Relaxed structures from a DFT study of these cases:
- the reaction Ga(tfac)2* + Htfac(g) → Ga(tfac)3* + H* (on O) (tfac = trifluoroacetylacetonate) at a top Ga atom (originally bonded to 3 O) on bare β-Ga2O3(010)
- the reaction Ga(tfac)3* + 3 H* (on O) → Ga vacancy holding 3 H + Ga(tfac)3(g) (tfac = trifluoroacetylacetonate) at a top Ga atom (originally bonded to 3 O) on bare β-Ga2O3(010)
- the reaction Ga* + 3 Htfac(g) → Ga vacancy holding 3 H + Ga(tfac)3(g) (tfac = trifluoroacetylacetonate) at a top Ga atom (originally bonded to 3 O) on bare β-Ga2O3(010)
- the etch reaction 1/2 Ga2O3(s) + 3 Htfac(g) → Ga(tfac)3(g) + 1.5 H2O(g) (tfac = trifluoroacetylacetonate) of bulk Ga2O3 (C2/m)
- a top Ga atom (originally bonded to 3 O) carrying 2 tfac (the surface has 2 H on its O atoms; tfac = trifluoroacetylacetonate) on bare β-Ga2O3(010)
- a top Ga atom (originally bonded to 3 O) carrying 3 tfac (the surface has 3 H on its O atoms; tfac = trifluoroacetylacetonate) on bare β-Ga2O3(010)

They can include metastable forms and reference structures, such as a clean host or a free molecule. Learned potentials proposed many of the starting structures, and made any amorphous part.

A slab (C15F9Ga48H15O78), relaxed in r2SCAN+rVV10 with the first 40 atoms held:
165
Lattice="11.595 0 0 -2.9132 11.8541 0 0 0 27.5" pbc="T T F"
O 1.456 0.069 6.014
O 7.253 0.069 6.014
O 1.499 3.641 6.036
O 7.296 3.641 6.036
O 4.134 3.983 6
O 9.931 3.983 6
O -1.263 7.878 6
O 4.535 7.878 6
O 1.372 8.219 6.035
O 7.17 8.219 6.035
O 1.416 11.791 6.014
O 7.213 11.791 6.014
Ga 1.415 1.8 6.404
Ga 7.213 1.8 6.404
Ga -0.049 4.481 6.366
Ga 5.748 4.481 6.366
Ga 2.92 7.38 6.366
Ga 8.718 7.38 6.366
Ga 1.456 10.06 6.404
Ga 7.253 10.06 6.404
Ga 4.34 0.983 7.488
Ga 10.137 0.983 7.488
Ga 3.006 4.064 7.471
Ga 8.803 4.064 7.471
Ga -0.135 7.796 7.471
Ga 5.663 7.796 7.471
Ga -1.469 10.877 7.488
Ga 4.329 10.877 7.488
O 0.099 5.854 7.574
O 5.896 5.854 7.574
O 2.772 6.006 7.574
O 8.57 6.006 7.574
O 0.068 2.008 7.723
O 5.866 2.008 7.723
O 2.818 2.07 7.684
O 8.616 2.07 7.684
O 0.053 9.79 7.684
O 5.85 9.79 7.684
O 2.803 9.852 7.722
O 8.6 9.852 7.722
O 4.175 4.071 9.041
O 4.299 0.01 9.089
O 10.087 0.007 9.093
O 1.545 3.873 9.097
O 7.369 3.885 9.111
O 9.978 4.08 9.062
O -1.31 7.79 9.074
O 4.503 7.783 9.072
O 1.299 7.984 9.132
O 7.115 7.984 9.138
O -1.417 11.815 9.133
O 4.378 11.831 9.127
Ga 1.322 1.877 9.245
Ga 7.139 1.888 9.236
Ga 0.006 4.922 9.185
Ga 5.799 4.899 9.165
Ga 8.663 6.941 9.202
Ga 2.87 6.966 9.188
Ga 1.534 9.958 9.209
Ga 7.35 9.953 9.25
Ga 2.956 4.037 10.504
Ga 8.782 4.047 10.536
Ga 10.108 1.017 10.607
Ga 4.31 1.082 10.571
O 2.744 2.072 10.63
Ga -0.143 7.819 10.583
Ga 5.686 7.825 10.585
O 0.135 1.853 10.737
O 5.916 1.95 10.682
O 8.552 2.057 10.675
O 0.045 5.921 10.699
O 2.797 5.939 10.686
O 5.861 5.916 10.666
O 8.647 5.968 10.745
O 0.125 9.789 10.708
O 5.912 9.798 10.687
O 2.777 9.915 10.657
O 8.526 9.976 10.742
Ga -1.451 10.837 10.697
Ga 4.368 10.817 10.664
O 4.237 3.969 11.985
O 4.208 0.059 12.106
O 1.497 3.86 12.069
O 7.314 3.884 12.09
O 10.032 3.943 12.057
O 4.412 7.805 12.084
O -1.311 7.883 12.147
Ga 1.619 9.985 12.147
O 9.995 0.085 12.23
Ga 5.766 4.909 12.2
O 1.38 7.991 12.198
O 7.082 7.96 12.178
Ga 1.296 1.86 12.333
Ga 7.016 1.931 12.302
Ga -0.015 4.931 12.279
Ga 2.862 6.847 12.317
Ga 8.683 7.005 12.333
Ga 7.354 9.983 12.336
O -1.388 11.782 12.31
O 4.311 11.839 12.251
H 3.678 11.398 12.886
Ga 2.931 4.031 13.325
Ga 10.108 1.441 13.448
Ga 8.729 4.12 13.366
Ga 4.32 1.183 13.548
Ga 0.024 7.709 13.52
Ga 5.592 7.861 13.5
O 2.668 10.217 13.647
O 5.827 2.094 13.688
O 2.804 2.232 13.662
O 5.957 5.972 13.738
O 5.91 9.701 13.698
O 8.575 9.687 13.677
H 5.063 10.169 13.701
Ga -1.524 10.593 13.732
O 0.112 2.045 13.763
O 8.578 2.319 13.803
O 2.92 5.75 13.773
O -0.107 5.926 13.774
O 8.471 5.853 13.794
H 6.969 5.915 13.927
O 0.026 9.589 13.953
O 4.337 7.89 14.996
Ga 1.62 9.927 15.103
O 3.999 0.173 15.189
O 1.513 7.875 15.153
O -1.697 11.654 15.334
H 0.297 5.595 15.832
H 5.479 2.225 15.968
C 4.211 7.215 16.046
F 10.554 0.817 16.124
C 1.747 7.059 16.123
C 1.358 0.711 16.16
C 3.806 0.969 16.224
F 6.588 7.238 16.174
O 3.125 10.173 16.338
C 0.599 6.274 16.64
C 2.543 1.239 16.702
C 0.047 1.294 16.747
F 0.023 2.628 16.685
F 5.603 5.362 16.657
C 5.496 6.698 16.725
C 3.021 6.868 16.672
O 0.411 9.839 16.682
C 5.014 1.634 16.771
H -0.254 6.933 16.814
H 5.759 0.877 17.026
H 2.444 1.955 17.506
H 0.842 5.717 17.542
H 5.296 9.906 17.504
H 4.792 2.26 17.632
H 3.089 6.261 17.564
C 3.178 10.092 17.599
C 0.769 9.834 17.899
F -0.061 0.952 18.046
F 5.502 7.027 18.035
C 4.535 10.226 18.213
C 2.043 9.937 18.423
H 4.716 11.282 18.437
F -1.336 10.619 18.637
F -1.006 8.478 18.665
C -0.417 9.669 18.857
H 4.615 9.668 19.145
H 2.175 9.89 19.492
F -0.059 9.739 20.149

A slab (C15F9Ga48H15O78), relaxed in r2SCAN+rVV10 with the first 40 atoms held:
165
Lattice="11.595 0 0 -2.9132 11.8541 0 0 0 27.5" pbc="T T F"
O 1.456 0.069 6.014
O 7.253 0.069 6.014
O 1.499 3.641 6.036
O 7.296 3.641 6.036
O 4.134 3.983 6
O 9.931 3.983 6
O -1.263 7.878 6
O 4.535 7.878 6
O 1.372 8.219 6.035
O 7.17 8.219 6.035
O 1.416 11.791 6.014
O 7.213 11.791 6.014
Ga 1.415 1.8 6.404
Ga 7.213 1.8 6.404
Ga -0.049 4.481 6.366
Ga 5.748 4.481 6.366
Ga 2.92 7.38 6.366
Ga 8.718 7.38 6.366
Ga 1.456 10.06 6.404
Ga 7.253 10.06 6.404
Ga 4.34 0.983 7.488
Ga 10.137 0.983 7.488
Ga 3.006 4.064 7.471
Ga 8.803 4.064 7.471
Ga -0.135 7.796 7.471
Ga 5.663 7.796 7.471
Ga -1.469 10.877 7.488
Ga 4.329 10.877 7.488
O 0.099 5.854 7.574
O 5.896 5.854 7.574
O 2.772 6.006 7.574
O 8.57 6.006 7.574
O 0.068 2.008 7.723
O 5.866 2.008 7.723
O 2.818 2.07 7.684
O 8.616 2.07 7.684
O 0.053 9.79 7.684
O 5.85 9.79 7.684
O 2.803 9.852 7.722
O 8.6 9.852 7.722
O 4.176 4.069 9.039
O 4.299 0.011 9.089
O 10.088 0.008 9.094
O 1.545 3.873 9.097
O 7.369 3.884 9.111
O 9.978 4.08 9.061
O -1.31 7.789 9.073
O 4.502 7.785 9.073
O 1.301 7.985 9.132
O 7.113 7.984 9.136
O -1.417 11.818 9.13
O 4.378 11.83 9.128
Ga 1.322 1.878 9.246
Ga 7.14 1.887 9.237
Ga 0.007 4.921 9.184
Ga 5.799 4.899 9.165
Ga 8.663 6.942 9.202
Ga 2.871 6.965 9.188
Ga 1.536 9.959 9.212
Ga 7.347 9.953 9.248
Ga 2.958 4.034 10.504
Ga 8.782 4.047 10.535
Ga 10.108 1.017 10.609
Ga 4.31 1.08 10.573
O 2.745 2.072 10.63
Ga -0.14 7.818 10.579
Ga 5.687 7.825 10.586
O 0.134 1.855 10.74
O 5.917 1.946 10.685
O 8.554 2.057 10.675
O 0.049 5.92 10.699
O 2.801 5.936 10.684
O 5.857 5.915 10.664
O 8.646 5.969 10.745
O 0.124 9.789 10.706
O 5.911 9.8 10.687
O 2.773 9.92 10.665
O 8.526 9.974 10.738
Ga -1.451 10.836 10.689
Ga 4.366 10.819 10.668
O 4.238 3.967 11.986
O 4.204 0.062 12.11
O 1.496 3.858 12.072
O 7.313 3.885 12.089
O 10.032 3.945 12.057
O 4.412 7.808 12.085
O -1.304 7.874 12.142
O 10 0.084 12.234
Ga 5.766 4.911 12.2
O 1.387 7.988 12.191
O 7.078 7.958 12.169
Ga 1.613 9.988 12.159
Ga 1.291 1.862 12.339
Ga 7.016 1.931 12.307
Ga -0.014 4.93 12.28
Ga 2.867 6.845 12.314
Ga 8.683 7.011 12.332
Ga 7.353 9.98 12.331
O -1.395 11.783 12.301
O 4.312 11.84 12.256
H 3.68 11.398 12.892
Ga 2.932 4.032 13.325
Ga 8.728 4.124 13.364
Ga 10.106 1.441 13.452
Ga 0.035 7.702 13.51
Ga 5.592 7.863 13.502
Ga 4.319 1.188 13.551
O 5.826 2.097 13.693
O 2.801 2.235 13.668
O 5.96 5.977 13.734
O 5.916 9.7 13.697
O 8.585 9.653 13.656
O 2.671 10.23 13.658
H 5.074 10.174 13.712
Ga -1.524 10.576 13.704
O 0.109 2.046 13.774
O 8.577 2.322 13.798
O 2.926 5.752 13.771
O -0.099 5.921 13.779
O 8.473 5.858 13.793
H 6.972 5.92 13.925
O 0.042 9.596 13.905
O 4.344 7.889 15.008
O 1.513 7.884 15.139
Ga 1.604 9.932 15.098
O 3.971 0.178 15.189
O -1.729 11.619 15.308
H 0.287 5.606 15.88
H 5.413 2.238 15.953
C 4.207 7.206 16.049
F 10.514 0.731 16.121
C 1.738 7.082 16.124
C 1.316 0.643 16.17
C 3.76 0.961 16.227
F 6.585 7.19 16.21
O 3.052 10.174 16.397
F 5.564 5.305 16.56
O 0.325 9.829 16.615
C 2.49 1.178 16.724
C 0.574 6.327 16.657
C 5.478 6.637 16.716
C 3.008 6.875 16.672
C -0.006 1.15 16.796
C 4.948 1.664 16.768
H -0.283 6.995 16.772
F -0.049 2.483 16.882
H 5.707 0.932 17.057
H 2.377 1.877 17.541
H 4.709 2.312 17.608
H 0.796 5.817 17.591
H 3.069 6.264 17.562
F 5.311 9.729 17.644
C 2.969 10.097 17.657
C 0.55 9.835 17.863
F 5.471 6.875 18.042
F -0.113 0.661 18.053
C 1.833 9.945 18.432
C 4.326 10.271 18.356
H -1.229 8.837 18.452
F 4.594 11.586 18.495
H -1.302 10.582 18.573
C -0.654 9.718 18.742
H 1.937 9.906 19.506
F 4.343 9.726 19.582
H -0.396 9.663 19.797

A slab (C15F9Ga48H15O78), relaxed in r2SCAN+rVV10 with the first 40 atoms held:
165
Lattice="11.595 0 0 -2.9132 11.8541 0 0 0 27.5" pbc="T T F"
O 1.456 0.069 6.014
O 7.253 0.069 6.014
O 1.499 3.641 6.036
O 7.296 3.641 6.036
O 4.134 3.983 6
O 9.931 3.983 6
O -1.263 7.878 6
O 4.535 7.878 6
O 1.372 8.219 6.035
O 7.17 8.219 6.035
O 1.416 11.791 6.014
O 7.213 11.791 6.014
Ga 1.415 1.8 6.404
Ga 7.213 1.8 6.404
Ga -0.049 4.481 6.366
Ga 5.748 4.481 6.366
Ga 2.92 7.38 6.366
Ga 8.718 7.38 6.366
Ga 1.456 10.06 6.404
Ga 7.253 10.06 6.404
Ga 4.34 0.983 7.488
Ga 10.137 0.983 7.488
Ga 3.006 4.064 7.471
Ga 8.803 4.064 7.471
Ga -0.135 7.796 7.471
Ga 5.663 7.796 7.471
Ga -1.469 10.877 7.488
Ga 4.329 10.877 7.488
O 0.099 5.854 7.574
O 5.896 5.854 7.574
O 2.772 6.006 7.574
O 8.57 6.006 7.574
O 0.068 2.008 7.723
O 5.866 2.008 7.723
O 2.818 2.07 7.684
O 8.616 2.07 7.684
O 0.053 9.79 7.684
O 5.85 9.79 7.684
O 2.803 9.852 7.722
O 8.6 9.852 7.722
O 4.176 4.085 9.043
O 4.302 0.007 9.093
O 1.546 3.886 9.091
O 7.358 3.886 9.111
O 9.967 4.09 9.058
O -1.301 7.788 9.091
O 4.494 7.783 9.076
O 1.3 7.988 9.134
O -1.418 11.834 9.109
O 4.389 11.806 9.145
O 7.182 11.846 9.083
Ga 1.33 1.892 9.235
Ga 7.137 1.875 9.24
Ga -0.002 4.928 9.181
Ga 5.799 4.915 9.176
Ga 8.673 6.947 9.208
Ga 2.853 6.962 9.19
O 7.103 7.978 9.158
Ga 7.342 9.942 9.212
Ga 1.55 9.95 9.23
Ga 2.952 4.042 10.504
Ga 8.769 4.044 10.533
Ga 10.11 1.043 10.57
Ga 4.314 1.07 10.585
O 8.554 2.048 10.644
O 2.746 2.065 10.617
Ga -0.145 7.826 10.637
Ga 5.646 7.815 10.591
O 0.129 1.88 10.712
O 5.931 1.916 10.696
O 0.03 5.929 10.686
O 5.863 5.912 10.703
O 2.804 5.955 10.701
O 0.128 9.794 10.695
O 5.937 9.782 10.737
O 2.764 9.916 10.702
O 8.598 9.92 10.655
Ga 4.36 10.809 10.703
Ga -1.405 10.858 10.657
O 8.618 5.979 10.756
O 1.518 3.863 12.045
O 4.227 3.932 11.971
O 10.039 3.933 12.021
O 9.967 0.037 12.15
O 4.214 0.081 12.141
O 7.343 3.842 12.07
O 4.425 7.814 12.117
Ga 5.776 4.818 12.2
O -1.363 7.906 12.198
O 1.314 7.992 12.215
Ga 1.565 9.989 12.214
Ga 7.493 9.985 12.168
Ga 1.3 1.88 12.31
Ga 7.032 1.883 12.322
Ga -0.008 4.921 12.252
Ga 2.816 6.893 12.324
O 7.088 8.022 12.315
O -1.421 11.806 12.252
O 4.327 11.802 12.296
Ga 8.679 6.953 12.368
H 3.755 11.31 12.959
Ga 2.927 4.071 13.323
Ga 10.124 1.326 13.436
Ga 8.767 4.045 13.357
Ga 5.609 7.671 13.526
Ga 4.318 1.248 13.555
Ga -0.076 7.712 13.64
O 0.094 2.015 13.725
O 5.829 2.159 13.678
O 2.788 2.271 13.679
O 0.01 5.883 13.727
O 8.397 9.979 13.734
O 2.705 10.152 13.677
Ga -1.558 10.653 13.715
O 8.599 2.238 13.757
O 3.039 5.795 13.765
O 5.977 5.841 13.763
O 8.471 5.772 13.791
O 0.056 9.751 13.787
H 6.999 5.796 13.949
H 4.507 9.263 14.712
O 5.284 8.716 14.919
O 1.392 7.928 15.132
Ga 1.559 10.003 15.085
O 4.077 0.228 15.192
O -1.369 7.748 15.18
O -1.595 11.737 15.301
H 5.624 2.157 16.054
H 2.953 5.813 16.074
C 1.444 0.743 16.178
F 10.642 0.802 16.169
C -1.111 7.038 16.179
C 1.347 7.125 16.153
C 3.892 0.983 16.261
O 3.024 10.117 16.377
H 3.426 7.415 16.541
F 9.127 5.143 16.597
F 8.133 7.074 16.575
O 0.291 9.967 16.594
C 2.631 1.247 16.746
C 0.143 6.685 16.693
C 2.651 6.663 16.696
C 0.13 1.285 16.792
C 5.117 1.582 16.841
F 0.082 2.62 16.756
C 9.257 6.453 16.906
H 5.814 0.781 17.101
H 0.173 6.022 17.546
H 2.534 1.918 17.589
H 5.048 9.188 17.577
C 3.031 9.818 17.612
H 4.912 2.205 17.708
H 2.584 6.358 17.739
C 0.596 9.726 17.797
F 0.05 0.909 18.083
F -1.742 9.398 18.072
F 9.395 6.519 18.245
C 4.378 9.731 18.247
H 4.788 10.741 18.342
C 1.858 9.604 18.358
C -0.617 9.645 18.738
H 4.346 9.272 19.233
H 1.936 9.362 19.408
F -0.768 10.825 19.376
F -0.461 8.7 19.678

A slab (C15F9Ga48H15O78), relaxed in r2SCAN+rVV10 with the first 40 atoms held:
165
Lattice="11.595 0 0 -2.9132 11.8541 0 0 0 27.5" pbc="T T F"
O 1.456 0.069 6.014
O 7.253 0.069 6.014
O 1.499 3.641 6.036
O 7.296 3.641 6.036
O 4.134 3.983 6
O 9.931 3.983 6
O -1.263 7.878 6
O 4.535 7.878 6
O 1.372 8.219 6.035
O 7.17 8.219 6.035
O 1.416 11.791 6.014
O 7.213 11.791 6.014
Ga 1.415 1.8 6.404
Ga 7.213 1.8 6.404
Ga -0.049 4.481 6.366
Ga 5.748 4.481 6.366
Ga 2.92 7.38 6.366
Ga 8.718 7.38 6.366
Ga 1.456 10.06 6.404
Ga 7.253 10.06 6.404
Ga 4.34 0.983 7.488
Ga 10.137 0.983 7.488
Ga 3.006 4.064 7.471
Ga 8.803 4.064 7.471
Ga -0.135 7.796 7.471
Ga 5.663 7.796 7.471
Ga -1.469 10.877 7.488
Ga 4.329 10.877 7.488
O 0.099 5.854 7.574
O 5.896 5.854 7.574
O 2.772 6.006 7.574
O 8.57 6.006 7.574
O 0.068 2.008 7.723
O 5.866 2.008 7.723
O 2.818 2.07 7.684
O 8.616 2.07 7.684
O 0.053 9.79 7.684
O 5.85 9.79 7.684
O 2.803 9.852 7.722
O 8.6 9.852 7.722
O 4.177 4.068 9.038
O 4.299 0.011 9.089
O 10.088 0.008 9.095
O 1.545 3.873 9.097
O 7.37 3.885 9.112
O 9.978 4.081 9.062
O -1.309 7.789 9.074
O 4.503 7.784 9.074
O 1.303 7.985 9.131
O 7.113 7.984 9.137
O -1.419 11.818 9.128
O 4.379 11.831 9.128
Ga 1.321 1.879 9.245
Ga 7.141 1.888 9.237
Ga 0.007 4.922 9.186
Ga 5.799 4.898 9.164
Ga 8.663 6.943 9.201
Ga 2.871 6.964 9.188
Ga 1.536 9.959 9.213
Ga 7.347 9.953 9.248
Ga 2.959 4.032 10.502
Ga 8.786 4.049 10.537
Ga 10.108 1.015 10.611
Ga 4.312 1.081 10.573
O 2.744 2.07 10.629
Ga -0.135 7.819 10.578
Ga 5.686 7.825 10.587
O 0.133 1.855 10.739
O 5.919 1.948 10.686
O 8.556 2.059 10.678
O 0.05 5.921 10.7
O 2.802 5.933 10.683
O 5.856 5.914 10.665
O 8.644 5.97 10.744
O 0.123 9.789 10.702
O 5.91 9.801 10.689
O 2.772 9.925 10.668
O 8.524 9.971 10.739
Ga -1.453 10.833 10.682
Ga 4.365 10.822 10.669
O 4.241 3.957 11.983
O 4.207 0.065 12.113
O 1.498 3.857 12.07
O 7.32 3.887 12.093
O 10.04 3.952 12.059
O 4.407 7.809 12.084
O -1.305 7.873 12.143
O 9.997 0.081 12.236
Ga 5.765 4.904 12.197
O 1.388 7.991 12.184
O 7.073 7.957 12.173
Ga 1.612 9.989 12.163
Ga 1.293 1.859 12.334
Ga 7.02 1.934 12.305
Ga -0.006 4.939 12.288
Ga 2.862 6.843 12.313
Ga 8.681 7.015 12.328
Ga 7.346 9.978 12.332
O -1.394 11.781 12.292
O 4.314 11.845 12.256
H 3.682 11.401 12.893
Ga 2.929 4.031 13.323
Ga 8.74 4.124 13.366
Ga 4.325 1.195 13.549
Ga 10.109 1.435 13.458
Ga 0.032 7.705 13.509
Ga 5.575 7.857 13.504
O 5.831 2.106 13.694
O 2.804 2.234 13.667
O 5.978 5.97 13.732
O 5.91 9.693 13.704
O 8.58 9.655 13.658
O 2.682 10.24 13.658
H 5.068 10.17 13.721
Ga -1.523 10.571 13.69
O 0.117 2.028 13.773
O 8.585 2.325 13.804
O 2.963 5.75 13.767
O -0.049 5.927 13.787
O 8.481 5.861 13.794
H 6.999 5.922 13.9
O 0.055 9.606 13.88
O 4.353 7.855 15.03
O 1.528 7.906 15.113
Ga 1.611 9.954 15.095
O 3.993 0.193 15.202
O -1.68 11.605 15.302
H 5.407 2.276 15.955
C 1.326 0.651 16.146
F 10.524 0.67 16.061
C 1.781 7.14 16.11
C 4.262 7.138 16.056
C 3.763 0.989 16.226
H 5.652 5.559 16.158
F -0.591 6.98 16.344
O 3.031 10.152 16.427
H 6.357 7.143 16.482
O 0.297 9.837 16.58
C -0.016 1.134 16.747
C 2.488 1.214 16.702
F 0.555 5.163 16.661
C 5.482 6.517 16.658
C 3.005 6.849 16.656
C 4.946 1.701 16.771
F -0.1 2.461 16.812
C 0.564 6.491 16.796
H 5.71 0.976 17.06
H 2.358 1.932 17.5
H 3.012 6.233 17.546
H 4.697 2.345 17.612
H 5.356 6.338 17.725
C 2.896 10.184 17.689
C 0.471 9.943 17.827
F -0.124 0.655 18.007
F 4.858 11.455 18.032
F 0.602 6.747 18.133
F 5.048 9.297 18.092
H -1.644 9.97 18.093
C 1.736 10.12 18.432
C 4.243 10.324 18.407
C -0.745 9.828 18.689
H -0.768 8.824 19.121
H 1.796 10.173 19.508
H -0.715 10.541 19.512
F 4.123 10.349 19.744

A slab (C15F9Ga48H15O78), relaxed in r2SCAN+rVV10 with the first 40 atoms held:
165
Lattice="11.595 0 0 -2.9132 11.8541 0 0 0 27.5" pbc="T T F"
O 1.456 0.069 6.014
O 7.253 0.069 6.014
O 1.499 3.641 6.036
O 7.296 3.641 6.036
O 4.134 3.983 6
O 9.931 3.983 6
O -1.263 7.878 6
O 4.535 7.878 6
O 1.372 8.219 6.035
O 7.17 8.219 6.035
O 1.416 11.791 6.014
O 7.213 11.791 6.014
Ga 1.415 1.8 6.404
Ga 7.213 1.8 6.404
Ga -0.049 4.481 6.366
Ga 5.748 4.481 6.366
Ga 2.92 7.38 6.366
Ga 8.718 7.38 6.366
Ga 1.456 10.06 6.404
Ga 7.253 10.06 6.404
Ga 4.34 0.983 7.488
Ga 10.137 0.983 7.488
Ga 3.006 4.064 7.471
Ga 8.803 4.064 7.471
Ga -0.135 7.796 7.471
Ga 5.663 7.796 7.471
Ga -1.469 10.877 7.488
Ga 4.329 10.877 7.488
O 0.099 5.854 7.574
O 5.896 5.854 7.574
O 2.772 6.006 7.574
O 8.57 6.006 7.574
O 0.068 2.008 7.723
O 5.866 2.008 7.723
O 2.818 2.07 7.684
O 8.616 2.07 7.684
O 0.053 9.79 7.684
O 5.85 9.79 7.684
O 2.803 9.852 7.722
O 8.6 9.852 7.722
O 4.191 4.083 9.047
O 9.995 4.08 9.019
O 4.289 0.012 9.114
O 10.096 0.009 9.11
O 1.576 3.88 9.093
O 7.346 3.874 9.125
O -1.328 7.778 9.056
O 4.503 7.799 9.091
O 1.299 7.985 9.119
O -1.422 11.843 9.099
O 4.351 11.809 9.13
Ga 1.342 1.897 9.233
Ga 0.023 4.902 9.165
Ga 5.807 4.925 9.185
Ga 8.648 6.933 9.198
Ga 2.872 6.968 9.183
O 7.113 7.993 9.154
Ga 1.527 9.959 9.186
Ga 7.323 9.963 9.249
Ga 7.13 1.873 9.28
Ga 2.994 4.041 10.522
Ga 8.819 3.993 10.49
Ga 4.306 1.029 10.649
Ga 10.114 1.041 10.63
O 2.776 2.074 10.638
O 8.596 2.08 10.587
Ga -0.164 7.783 10.55
Ga 5.686 7.852 10.62
O 0.044 9.781 10.608
O 0.136 1.889 10.705
O 0.048 5.91 10.664
O 5.856 5.947 10.695
O 8.603 5.898 10.702
O 2.857 5.962 10.692
O 5.895 9.8 10.699
O 2.702 9.94 10.728
O 8.531 9.99 10.748
Ga 4.32 10.798 10.671
Ga -1.482 10.893 10.653
O 5.93 1.847 10.774
O 1.529 3.916 12.03
O 4.252 3.989 12.023
O 10.034 3.962 12.013
O -1.377 7.837 12.089
O 1.38 7.972 12.132
Ga 1.332 9.945 12.051
O 1.572 0.033 12.206
O 9.963 0.05 12.244
O 7.219 3.776 12.178
Ga 5.778 4.936 12.232
O 4.471 7.91 12.192
O 7.191 7.984 12.195
O 1.369 11.849 12.226
O 4.414 11.814 12.25
Ga 1.255 1.959 12.301
Ga -0.012 4.945 12.259
Ga 2.903 6.907 12.297
Ga 8.679 6.857 12.309
Ga 7.472 9.969 12.333
Ga 6.861 1.85 12.496
H 5.354 11.704 12.513
Ga 8.727 3.985 13.322
Ga 2.928 4.151 13.344
Ga -0.119 7.745 13.492
Ga 5.705 7.924 13.601
O 0.23 9.649 13.555
Ga 4.094 1.121 13.718
Ga 10.123 1.23 13.673
O 0.072 2.08 13.708
O 8.554 2.195 13.745
O 2.743 2.374 13.698
O 0.083 5.949 13.725
O 5.995 6.025 13.737
Ga -1.147 10.837 13.733
O 8.533 5.725 13.772
O 3.009 5.872 13.79
O 8.784 10.127 13.79
O 5.7 1.835 13.91
O 6.294 9.708 13.877
H 6.971 5.898 13.982
H 3.053 9.59 14.013
H 2.378 8.095 14.707
O 2.791 0.121 14.877
C 2.758 9.091 14.948
H 2.262 0.902 15.113
O -1.131 7.974 15.134
Ga 7.597 9.831 15.251
O 10.303 0.221 15.372
O 4.879 8.117 15.35
H 1.997 9.697 15.433
O 7.697 7.894 15.532
C 4.014 8.953 15.732
H 10.715 2.951 15.833
H 0.752 6.256 15.889
C -1.048 7.314 16.207
H 9.101 2.34 16.254
C 10.68 0.924 16.4
O -2.442 10.147 16.439
C 10.156 2.312 16.529
F 6.262 5.713 16.472
C 8.103 7.199 16.526
C 0.291 6.854 16.682
H 0.92 7.733 16.848
C 9.393 6.976 16.95
C 4.194 9.767 16.87
O 6.586 10.002 16.916
C -0.004 0.45 17.342
C 6.982 6.476 17.301
H 3.312 10.196 17.326
C -2.263 11.08 17.261
C 5.415 10.162 17.37
H 10.293 2.694 17.538
H 0.236 6.282 17.605
F -0.114 10.185 17.694
H 9.531 6.391 17.845
F 6.152 7.351 17.887
H 0.254 1.107 18.159
F 8.494 0.477 18.306
F 7.457 5.674 18.273
C -1.171 10.753 18.293
C 5.407 11.03 18.639
F -0.738 11.831 18.958
F -1.652 9.878 19.188
F 4.265 10.949 19.33
F 6.409 10.69 19.454
